Relaxed structures from a DFT study of H at the coincidence interface of Rh(111) with TiN(001)

They can include metastable forms and reference structures, such as a clean host or a free molecule. Learned potentials proposed many of the starting structures, and made any amorphous part.

A periodic cell (HN44Rh96Ti44), relaxed in r2SCAN with the first 38 atoms held:
185
Lattice="-2.6874 9.3093 0 -10.7495 0 0 0.4083 1.3822 21.9983" pbc="T T T"
N -6.881 10.196 18.382
Ti -6.222 1.343 18.542
N -8.317 1.757 18.542
N -1.761 2.547 18.546
Ti -3.831 2.932 18.534
N -5.904 3.469 18.491
Ti -7.936 3.831 18.547
N -10.029 4.297 18.529
N -3.457 5.067 18.523
Ti -5.543 5.539 18.524
N -7.606 6.022 18.494
N -11.761 6.814 18.474
N -5.158 7.612 18.507
Ti -7.256 8.15 18.543
N -9.307 8.539 18.509
Ti -4.852 9.744 18.547
Ti -10.439 2.173 18.62
Ti -1.404 4.754 18.635
Ti -9.648 6.369 18.592
Ti -3.11 7.27 18.577
Ti -11.348 8.917 18.623
N -2.752 9.334 18.558
Rh -2.211 2.111 20.636
Rh -3.568 4.478 20.612
Rh -7.611 6.613 20.608
Rh -4.902 6.829 20.635
Rh -8.946 8.991 20.632
Rh -7.676 2.021 20.659
Rh -6.253 4.283 20.658
Rh -3.489 9.085 20.696
Rh -4.891 2.052 20.825
Rh -9.053 4.38 20.77
Rh -6.227 9.084 20.819
Rh -2.175 6.724 20.885
Rh -10.283 2.064 21.022
Rh -0.878 4.394 21.004
Rh -10.323 6.718 20.964
Rh -11.631 9.037 21.001
Rh -6.689 4.531 0.896
Rh -8.048 6.854 0.936
Rh -9.404 9.183 0.949
Rh -8.05 2.215 0.952
Rh -5.344 2.227 0.954
Rh -2.686 2.23 1.019
Rh -9.366 4.552 1.04
Rh -4.017 4.581 0.955
Rh -5.341 6.9 0.971
Rh -6.689 9.216 0.984
Rh -1.303 4.544 1.147
Rh -10.7 6.894 1.114
Rh -2.659 6.869 1.098
Rh -12.04 9.218 1.138
Rh -4.017 9.199 1.05
Rh -10.7 2.224 1.152
Rh -5.363 3.77 3.128
Rh -6.703 6.088 3.139
Rh -6.693 1.445 3.163
Rh -4.031 1.442 3.163
Rh -1.333 1.44 3.227
Rh -8.02 3.771 3.18
Rh -2.69 3.769 3.209
Rh -9.356 6.101 3.232
Rh -4.035 6.098 3.188
Rh -8.046 8.421 3.168
Rh -5.375 8.424 3.179
Rh -2.66 8.424 3.238
Rh -9.346 1.453 3.271
Rh -10.695 3.777 3.271
Rh -12.051 6.1 3.26
Rh -10.697 8.434 3.263
Rh -5.382 5.318 5.349
Rh -10.715 0.671 5.397
Rh -5.38 0.661 5.389
Rh -2.684 0.658 5.356
Rh -6.712 2.982 5.399
Rh -4.037 2.987 5.353
Rh -1.315 2.993 5.376
Rh -8.047 5.317 5.427
Rh -2.663 5.314 5.359
Rh -6.729 7.649 5.364
Rh -4.012 7.64 5.356
Rh -12.047 7.661 5.427
Rh -8.022 0.669 5.475
Rh -9.362 3.002 5.456
Rh -10.706 5.335 5.454
Rh -9.384 7.653 5.47
Rh -2.674 2.215 7.495
Rh -4.022 4.548 7.481
Rh -1.328 4.537 7.534
Rh -5.379 6.881 7.491
Rh -2.665 6.857 7.507
Rh -6.724 9.206 7.531
Rh -4.013 9.186 7.504
Rh -10.732 2.221 7.554
Rh -5.375 2.207 7.557
Rh -6.709 4.518 7.567
Rh -8.061 6.873 7.636
Rh -12.075 9.203 7.606
Rh -8.013 2.224 7.723
Rh -9.366 4.56 7.709
Rh -10.725 6.893 7.697
Rh -9.378 9.192 7.765
Rh -1.324 1.431 9.733
Rh -3.989 1.453 9.696
Rh -5.32 3.756 9.716
Rh -2.679 3.753 9.709
Rh -6.743 6.029 9.707
Rh -3.999 6.047 9.653
Rh -2.712 8.4 9.74
Rh -5.358 8.468 9.669
Rh -9.461 1.423 9.78
Rh -10.815 3.735 9.751
Rh -1.401 6.06 9.757
Rh -10.829 8.449 10.036
Rh -7.977 8.382 9.989
Rh -6.664 1.412 10.076
Rh -8.081 3.739 10.09
Rh -9.457 6.104 10.093
H -5.367 6.89 10.39
Ti -1.734 2.629 12.006
Ti -3.44 5.088 11.959
Ti -2.747 9.44 12.042
Ti -4.134 0.836 12.064
Ti -8.374 1.752 12.114
Ti -5.868 3.434 12.101
Ti -10.073 4.272 12.097
Ti -7.588 5.976 12.114
Ti -11.817 6.851 12.108
N -6.269 1.331 12.189
N -7.968 3.858 12.208
N -9.672 6.371 12.201
Ti -5.106 7.611 12.241
N -7.245 8.08 12.18
Ti -9.327 8.523 12.162
N -11.383 8.919 12.18
N -10.424 2.185 12.323
N -3.805 3.008 12.312
N -1.387 4.705 12.336
N -5.501 5.518 12.35
N -3.084 7.234 12.309
N -4.786 9.777 12.296
N -6.869 10.197 14.248
Ti -6.269 1.332 14.291
N -8.341 1.74 14.275
Ti -10.42 2.171 14.331
N -1.737 2.586 14.315
Ti -3.798 2.999 14.289
N -5.894 3.423 14.277
Ti -7.981 3.857 14.313
N -10.053 4.282 14.289
Ti -1.381 4.712 14.309
N -3.443 5.117 14.331
Ti -5.513 5.515 14.319
N -7.607 5.97 14.273
Ti -9.692 6.376 14.3
N -11.756 6.817 14.28
Ti -3.07 7.24 14.323
N -5.157 7.662 14.298
Ti -7.252 8.089 14.297
N -9.321 8.511 14.262
Ti -11.403 8.93 14.316
N -2.714 9.357 14.294
Ti -4.772 9.792 14.304
N -6.267 1.325 16.415
Ti -8.346 1.735 16.414
Ti -1.737 2.58 16.449
N -3.816 3.003 16.439
Ti -5.9 3.448 16.394
N -7.975 3.861 16.434
Ti -10.048 4.277 16.442
N -5.526 5.541 16.45
Ti -7.615 6.002 16.398
N -9.681 6.401 16.435
Ti -11.759 6.82 16.434
Ti -5.157 7.638 16.388
N -7.242 8.091 16.424
Ti -9.32 8.525 16.38
Ti -2.716 9.358 16.442
N -4.793 9.771 16.445
Ti -6.87 10.191 16.365
N -10.415 2.16 16.484
N -1.372 4.69 16.482
Ti -3.437 5.102 16.455
N -3.081 7.23 16.468
N -11.395 8.94 16.453

A periodic cell (HN44Rh96Ti44), relaxed in r2SCAN with the first 38 atoms held:
185
Lattice="-2.6874 9.3093 0 -10.7495 0 0 0.4083 1.3822 21.9983" pbc="T T T"
N -6.881 10.196 18.382
Ti -6.222 1.343 18.542
N -8.317 1.757 18.542
N -1.761 2.547 18.546
Ti -3.831 2.932 18.534
N -5.904 3.469 18.491
Ti -7.936 3.831 18.547
N -10.029 4.297 18.529
N -3.457 5.067 18.523
Ti -5.543 5.539 18.524
N -7.606 6.022 18.494
N -11.761 6.814 18.474
N -5.158 7.612 18.507
Ti -7.256 8.15 18.543
N -9.307 8.539 18.509
Ti -4.852 9.744 18.547
Ti -10.439 2.173 18.62
Ti -1.404 4.754 18.635
Ti -9.648 6.369 18.592
Ti -3.11 7.27 18.577
Ti -11.348 8.917 18.623
N -2.752 9.334 18.558
Rh -2.211 2.111 20.636
Rh -3.568 4.478 20.612
Rh -7.611 6.613 20.608
Rh -4.902 6.829 20.635
Rh -8.946 8.991 20.632
Rh -7.676 2.021 20.659
Rh -6.253 4.283 20.658
Rh -3.489 9.085 20.696
Rh -4.891 2.052 20.825
Rh -9.053 4.38 20.77
Rh -6.227 9.084 20.819
Rh -2.175 6.724 20.885
Rh -10.283 2.064 21.022
Rh -0.878 4.394 21.004
Rh -10.323 6.718 20.964
Rh -11.631 9.037 21.001
Rh -6.691 4.527 0.892
Rh -8.049 6.851 0.934
Rh -8.051 2.212 0.954
Rh -5.347 2.223 0.956
Rh -2.686 2.227 1.021
Rh -9.368 4.55 1.043
Rh -4.018 4.578 0.956
Rh -5.341 6.898 0.969
Rh -9.405 9.18 0.95
Rh -6.691 9.214 0.984
Rh -1.305 4.542 1.148
Rh -10.701 6.891 1.118
Rh -2.659 6.867 1.098
Rh -12.041 9.215 1.142
Rh -4.017 9.196 1.052
Rh -10.701 2.222 1.153
Rh -5.367 3.765 3.127
Rh -6.705 6.084 3.134
Rh -6.697 1.44 3.168
Rh -4.033 1.438 3.165
Rh -1.334 1.436 3.228
Rh -8.022 3.769 3.182
Rh -2.693 3.766 3.211
Rh -9.358 6.098 3.238
Rh -4.037 6.093 3.186
Rh -8.048 8.415 3.169
Rh -5.376 8.419 3.18
Rh -2.661 8.418 3.242
Rh -9.349 1.447 3.275
Rh -10.697 3.773 3.27
Rh -12.054 6.097 3.263
Rh -10.698 8.428 3.271
Rh -5.387 5.312 5.349
Rh -2.685 0.649 5.355
Rh -10.717 0.663 5.401
Rh -5.386 0.656 5.385
Rh -6.721 2.984 5.4
Rh -4.043 2.986 5.354
Rh -1.319 2.987 5.375
Rh -8.049 5.314 5.435
Rh -2.667 5.312 5.364
Rh -6.731 7.634 5.358
Rh -4.014 7.632 5.359
Rh -12.052 7.654 5.439
Rh -8.026 0.663 5.481
Rh -9.365 2.997 5.456
Rh -10.706 5.332 5.451
Rh -9.379 7.646 5.488
Rh -5.385 2.208 7.547
Rh -2.685 2.204 7.488
Rh -4.026 4.544 7.49
Rh -1.327 4.534 7.526
Rh -2.674 6.85 7.523
Rh -5.378 6.871 7.489
Rh -6.726 9.183 7.508
Rh -4.019 9.179 7.514
Rh -10.736 2.213 7.551
Rh -6.717 4.525 7.588
Rh -12.08 9.194 7.618
Rh -8.017 2.218 7.726
Rh -9.37 4.552 7.712
Rh -10.727 6.887 7.701
Rh -8.054 6.856 7.676
Rh -9.377 9.183 7.774
Rh -4.058 1.392 9.644
Rh -1.3 1.397 9.726
Rh -10.808 3.732 9.745
Rh -5.331 3.762 9.72
Rh -2.683 3.79 9.692
Rh -4.048 6.072 9.688
Rh -5.369 8.39 9.665
Rh -9.463 1.421 9.781
Rh -6.662 6.055 9.77
Rh -1.409 6.052 9.757
Rh -2.731 8.384 9.77
Rh -10.836 8.444 10.038
Rh -7.97 8.359 10.012
Rh -6.68 1.411 10.077
Rh -8.079 3.746 10.093
Rh -9.461 6.099 10.094
H -2.748 2.155 10.445
Ti -3.436 5.085 11.962
Ti -5.107 7.585 11.995
Ti -4.119 0.835 12.099
Ti -8.38 1.758 12.126
Ti -5.86 3.415 12.099
Ti -10.068 4.273 12.099
Ti -7.597 5.972 12.117
Ti -11.804 6.838 12.097
Ti -2.747 9.445 12.069
N -6.268 1.328 12.19
Ti -1.707 2.649 12.171
N -7.966 3.858 12.209
N -9.673 6.373 12.202
N -7.243 8.085 12.173
Ti -9.331 8.536 12.162
N -11.381 8.917 12.18
N -10.419 2.188 12.321
N -3.816 3.013 12.348
N -1.378 4.709 12.337
N -5.505 5.526 12.301
N -3.08 7.227 12.308
N -4.786 9.766 12.308
Ti -6.271 1.325 14.294
N -8.339 1.739 14.279
Ti -10.411 2.17 14.347
N -1.735 2.588 14.316
Ti -3.811 3.012 14.305
N -5.897 3.432 14.277
Ti -7.974 3.861 14.312
N -10.05 4.285 14.294
Ti -1.379 4.734 14.325
N -3.445 5.122 14.324
Ti -5.516 5.548 14.296
N -7.605 5.971 14.265
Ti -9.684 6.383 14.302
N -11.759 6.824 14.28
Ti -3.09 7.244 14.298
N -5.159 7.656 14.277
Ti -7.235 8.08 14.291
N -9.318 8.51 14.261
Ti -11.404 8.919 14.316
N -2.714 9.356 14.292
Ti -4.778 9.751 14.302
N -6.87 10.196 14.251
N -6.267 1.326 16.417
Ti -8.345 1.737 16.413
Ti -1.738 2.581 16.433
N -3.819 3.006 16.446
Ti -5.897 3.448 16.393
N -7.973 3.862 16.434
Ti -10.048 4.278 16.442
N -5.526 5.545 16.439
Ti -7.612 6.004 16.393
N -9.681 6.402 16.436
Ti -11.757 6.818 16.437
Ti -5.158 7.638 16.412
N -7.238 8.089 16.419
Ti -9.318 8.529 16.38
Ti -2.718 9.353 16.439
N -4.792 9.764 16.446
Ti -6.867 10.186 16.361
N -10.413 2.16 16.487
N -1.372 4.694 16.483
Ti -3.442 5.111 16.452
N -3.084 7.231 16.461
N -11.395 8.939 16.453

A periodic cell (HN44Rh96Ti44), relaxed in r2SCAN with the first 38 atoms held:
185
Lattice="-2.6874 9.3093 0 -10.7495 0 0 0.4083 1.3822 21.9983" pbc="T T T"
N -6.881 10.196 18.382
Ti -6.222 1.343 18.542
N -8.317 1.757 18.542
N -1.761 2.547 18.546
Ti -3.831 2.932 18.534
N -5.904 3.469 18.491
Ti -7.936 3.831 18.547
N -10.029 4.297 18.529
N -3.457 5.067 18.523
Ti -5.543 5.539 18.524
N -7.606 6.022 18.494
N -11.761 6.814 18.474
N -5.158 7.612 18.507
Ti -7.256 8.15 18.543
N -9.307 8.539 18.509
Ti -4.852 9.744 18.547
Ti -10.439 2.173 18.62
Ti -1.404 4.754 18.635
Ti -9.648 6.369 18.592
Ti -3.11 7.27 18.577
Ti -11.348 8.917 18.623
N -2.752 9.334 18.558
Rh -2.211 2.111 20.636
Rh -3.568 4.478 20.612
Rh -7.611 6.613 20.608
Rh -4.902 6.829 20.635
Rh -8.946 8.991 20.632
Rh -7.676 2.021 20.659
Rh -6.253 4.283 20.658
Rh -3.489 9.085 20.696
Rh -4.891 2.052 20.825
Rh -9.053 4.38 20.77
Rh -6.227 9.084 20.819
Rh -2.175 6.724 20.885
Rh -10.283 2.064 21.022
Rh -0.878 4.394 21.004
Rh -10.323 6.718 20.964
Rh -11.631 9.037 21.001
Rh -6.691 4.532 0.897
Rh -8.05 6.855 0.938
Rh -8.05 2.216 0.956
Rh -5.347 2.227 0.956
Rh -2.688 2.231 1.02
Rh -9.368 4.553 1.043
Rh -4.019 4.582 0.955
Rh -5.343 6.901 0.97
Rh -9.404 9.185 0.952
Rh -6.691 9.217 0.984
Rh -4.02 9.2 1.049
Rh -1.305 4.544 1.149
Rh -10.7 6.894 1.117
Rh -2.66 6.87 1.098
Rh -12.04 9.217 1.139
Rh -10.7 2.224 1.153
Rh -5.367 3.772 3.13
Rh -6.706 6.09 3.142
Rh -6.696 1.447 3.172
Rh -4.035 1.445 3.165
Rh -1.336 1.441 3.226
Rh -8.022 3.774 3.186
Rh -2.695 3.772 3.211
Rh -9.357 6.103 3.238
Rh -4.039 6.099 3.186
Rh -8.048 8.422 3.173
Rh -5.378 8.427 3.178
Rh -2.662 8.424 3.237
Rh -9.348 1.454 3.274
Rh -10.698 3.778 3.273
Rh -12.054 6.101 3.262
Rh -10.698 8.434 3.268
Rh -4.026 7.644 5.348
Rh -10.721 0.666 5.39
Rh -5.385 0.665 5.396
Rh -2.69 0.661 5.357
Rh -6.716 2.988 5.415
Rh -4.044 2.992 5.357
Rh -1.321 2.995 5.377
Rh -8.046 5.322 5.439
Rh -5.388 5.32 5.353
Rh -2.669 5.317 5.362
Rh -12.053 7.662 5.432
Rh -6.733 7.651 5.369
Rh -8.026 0.67 5.479
Rh -9.365 3.003 5.459
Rh -10.709 5.336 5.453
Rh -9.378 7.654 5.486
Rh -10.744 2.211 7.545
Rh -2.681 2.216 7.496
Rh -1.336 4.541 7.537
Rh -4.028 4.556 7.487
Rh -5.383 6.887 7.495
Rh -2.693 6.866 7.499
Rh -6.729 9.207 7.538
Rh -4.022 9.187 7.505
Rh -5.378 2.211 7.569
Rh -6.714 4.532 7.6
Rh -12.081 9.205 7.611
Rh -8.017 2.225 7.724
Rh -9.367 4.556 7.689
Rh -10.732 6.9 7.675
Rh -8.056 6.866 7.684
Rh -9.38 9.191 7.779
Rh -1.339 1.425 9.73
Rh -3.983 1.454 9.695
Rh -10.801 3.684 9.734
Rh -5.309 3.772 9.727
Rh -2.688 3.759 9.713
Rh -4.047 6.088 9.678
Rh -1.458 6.112 9.719
Rh -5.359 8.417 9.68
Rh -9.461 1.426 9.782
Rh -6.653 6.069 9.776
Rh -2.728 8.408 9.753
Rh -7.951 8.388 10.009
Rh -10.833 8.469 10.043
Rh -6.653 1.417 10.076
Rh -8.056 3.748 10.087
Rh -9.399 6.146 10.079
H -10.896 5.238 10.455
Ti -1.729 2.64 12.002
Ti -3.426 5.085 11.96
Ti -5.104 7.577 12.011
Ti -4.125 0.839 12.076
Ti -8.366 1.752 12.113
Ti -5.867 3.421 12.101
Ti -7.594 5.968 12.133
Ti -11.806 6.845 12.119
Ti -2.742 9.45 12.075
N -6.266 1.328 12.189
N -7.966 3.853 12.21
Ti -10.057 4.252 12.175
N -9.662 6.377 12.222
N -7.243 8.082 12.171
Ti -9.328 8.52 12.168
N -11.379 8.914 12.18
N -10.421 2.186 12.322
N -3.8 3.001 12.31
N -5.502 5.523 12.298
N -3.075 7.227 12.304
N -4.78 9.782 12.286
N -1.384 4.699 12.374
N -6.866 10.196 14.244
Ti -6.264 1.324 14.292
N -8.338 1.738 14.277
Ti -10.423 2.166 14.342
N -1.737 2.582 14.32
Ti -3.796 2.999 14.288
N -5.888 3.427 14.271
Ti -7.965 3.85 14.319
N -10.048 4.278 14.3
Ti -1.387 4.717 14.323
N -3.446 5.118 14.323
Ti -5.51 5.543 14.296
N -7.6 5.968 14.27
Ti -9.683 6.386 14.314
N -11.759 6.821 14.282
Ti -3.088 7.244 14.301
N -5.156 7.658 14.269
Ti -7.227 8.085 14.289
N -9.316 8.51 14.264
Ti -11.402 8.927 14.318
N -2.714 9.355 14.288
Ti -4.777 9.767 14.289
N -6.265 1.325 16.415
Ti -8.343 1.733 16.414
Ti -1.739 2.579 16.449
N -3.815 3.003 16.438
Ti -5.896 3.448 16.389
N -7.971 3.86 16.436
Ti -10.047 4.277 16.436
N -5.524 5.544 16.438
Ti -7.609 6.003 16.393
N -9.68 6.402 16.441
Ti -11.758 6.82 16.435
Ti -5.156 7.637 16.406
N -7.237 8.089 16.417
Ti -9.317 8.526 16.381
Ti -2.72 9.355 16.435
N -4.792 9.766 16.44
Ti -6.865 10.186 16.361
N -10.414 2.157 16.485
N -1.373 4.69 16.489
Ti -3.441 5.106 16.451
N -3.085 7.231 16.461
N -11.394 8.939 16.453

A periodic cell (HN44Rh96Ti44), relaxed in r2SCAN with the first 38 atoms held:
185
Lattice="-2.6874 9.3093 0 -10.7495 0 0 0.4083 1.3822 21.9983" pbc="T T T"
N -6.881 10.196 18.382
Ti -6.222 1.343 18.542
N -8.317 1.757 18.542
N -1.761 2.547 18.546
Ti -3.831 2.932 18.534
N -5.904 3.469 18.491
Ti -7.936 3.831 18.547
N -10.029 4.297 18.529
N -3.457 5.067 18.523
Ti -5.543 5.539 18.524
N -7.606 6.022 18.494
N -11.761 6.814 18.474
N -5.158 7.612 18.507
Ti -7.256 8.15 18.543
N -9.307 8.539 18.509
Ti -4.852 9.744 18.547
Ti -10.439 2.173 18.62
Ti -1.404 4.754 18.635
Ti -9.648 6.369 18.592
Ti -3.11 7.27 18.577
Ti -11.348 8.917 18.623
N -2.752 9.334 18.558
Rh -2.211 2.111 20.636
Rh -3.568 4.478 20.612
Rh -7.611 6.613 20.608
Rh -4.902 6.829 20.635
Rh -8.946 8.991 20.632
Rh -7.676 2.021 20.659
Rh -6.253 4.283 20.658
Rh -3.489 9.085 20.696
Rh -4.891 2.052 20.825
Rh -9.053 4.38 20.77
Rh -6.227 9.084 20.819
Rh -2.175 6.724 20.885
Rh -10.283 2.064 21.022
Rh -0.878 4.394 21.004
Rh -10.323 6.718 20.964
Rh -11.631 9.037 21.001
Rh -6.688 4.527 0.898
Rh -8.045 6.851 0.937
Rh -8.047 2.211 0.956
Rh -5.343 2.224 0.957
Rh -2.684 2.227 1.02
Rh -9.364 4.549 1.042
Rh -4.016 4.578 0.953
Rh -5.339 6.897 0.971
Rh -9.4 9.18 0.953
Rh -6.688 9.214 0.985
Rh -1.302 4.54 1.148
Rh -10.696 6.889 1.115
Rh -2.657 6.865 1.096
Rh -12.037 9.214 1.14
Rh -4.016 9.196 1.052
Rh -10.697 2.221 1.154
Rh -5.361 3.766 3.13
Rh -6.701 6.085 3.142
Rh -6.69 1.44 3.172
Rh -4.029 1.438 3.167
Rh -1.331 1.436 3.228
Rh -8.016 3.768 3.185
Rh -2.69 3.765 3.208
Rh -9.351 6.097 3.238
Rh -4.033 6.095 3.186
Rh -8.042 8.415 3.175
Rh -5.373 8.42 3.181
Rh -2.658 8.417 3.238
Rh -9.344 1.447 3.273
Rh -10.693 3.771 3.271
Rh -12.047 6.096 3.26
Rh -10.691 8.427 3.265
Rh -10.712 0.665 5.398
Rh -5.376 0.656 5.398
Rh -2.682 0.652 5.36
Rh -6.707 2.984 5.413
Rh -4.036 2.984 5.357
Rh -1.314 2.987 5.376
Rh -8.038 5.314 5.441
Rh -5.381 5.314 5.353
Rh -2.669 5.312 5.354
Rh -12.048 7.644 5.42
Rh -6.724 7.642 5.373
Rh -4.012 7.635 5.358
Rh -8.017 0.661 5.471
Rh -9.358 2.996 5.455
Rh -10.701 5.329 5.454
Rh -9.372 7.644 5.488
Rh -2.669 2.207 7.496
Rh -4.021 4.548 7.487
Rh -1.337 4.535 7.519
Rh -2.667 6.849 7.516
Rh -5.368 6.878 7.498
Rh -6.718 9.196 7.541
Rh -4.01 9.179 7.508
Rh -10.732 2.211 7.56
Rh -5.367 2.199 7.571
Rh -6.705 4.524 7.607
Rh -12.074 9.177 7.58
Rh -8.003 2.211 7.693
Rh -9.364 4.556 7.687
Rh -10.719 6.884 7.696
Rh -8.043 6.857 7.687
Rh -9.366 9.181 7.772
Rh -9.427 1.351 9.738
Rh -3.968 1.441 9.696
Rh -1.323 1.417 9.746
Rh -10.845 3.77 9.733
Rh -5.291 3.756 9.727
Rh -2.674 3.751 9.7
Rh -4.028 6.076 9.687
Rh -5.34 8.41 9.681
Rh -6.634 6.067 9.777
Rh -1.402 6.057 9.758
Rh -2.711 8.391 9.752
Rh -10.81 8.434 10.02
Rh -7.941 8.366 10.02
Rh -6.635 1.394 10.078
Rh -7.995 3.773 10.075
Rh -9.441 6.11 10.095
H -9.511 2.941 10.453
Ti -1.726 2.634 11.995
Ti -3.433 5.082 11.971
Ti -5.108 7.581 12.011
Ti -4.128 0.844 12.077
Ti -8.375 1.751 12.138
Ti -5.877 3.425 12.111
Ti -7.601 5.967 12.123
Ti -11.808 6.853 12.09
Ti -2.739 9.457 12.066
N -6.272 1.332 12.191
N -7.964 3.861 12.224
Ti -10.081 4.282 12.155
N -9.678 6.374 12.204
N -7.249 8.087 12.168
Ti -9.335 8.533 12.165
N -11.385 8.925 12.181
N -3.801 3.002 12.311
N -1.381 4.708 12.337
N -5.509 5.525 12.296
N -3.081 7.234 12.304
N -4.784 9.784 12.287
N -10.437 2.189 12.382
N -6.868 10.199 14.245
Ti -6.265 1.325 14.294
N -8.34 1.739 14.283
N -1.742 2.587 14.326
Ti -3.797 3.003 14.287
N -5.892 3.43 14.272
Ti -7.974 3.859 14.324
N -10.056 4.289 14.299
Ti -1.385 4.724 14.317
N -3.448 5.12 14.315
Ti -5.514 5.547 14.296
N -7.606 5.973 14.267
Ti -9.69 6.39 14.306
N -11.762 6.823 14.279
Ti -3.091 7.246 14.296
N -5.159 7.66 14.268
Ti -7.233 8.085 14.286
N -9.32 8.512 14.262
Ti -11.407 8.926 14.32
N -2.717 9.356 14.294
Ti -4.778 9.768 14.29
Ti -10.432 2.174 14.35
N -6.266 1.327 16.416
Ti -8.345 1.735 16.415
N -3.817 3.005 16.438
Ti -5.898 3.451 16.388
N -7.973 3.862 16.439
Ti -10.049 4.281 16.439
Ti -3.442 5.108 16.448
N -5.526 5.546 16.437
Ti -7.611 6.004 16.393
N -9.682 6.404 16.437
Ti -11.761 6.822 16.437
Ti -5.158 7.638 16.406
N -7.238 8.091 16.415
Ti -9.319 8.527 16.38
Ti -2.721 9.354 16.44
N -4.794 9.767 16.441
Ti -6.866 10.188 16.361
N -10.416 2.16 16.495
Ti -1.741 2.583 16.452
N -1.375 4.693 16.483
N -3.085 7.231 16.459
N -11.396 8.939 16.455
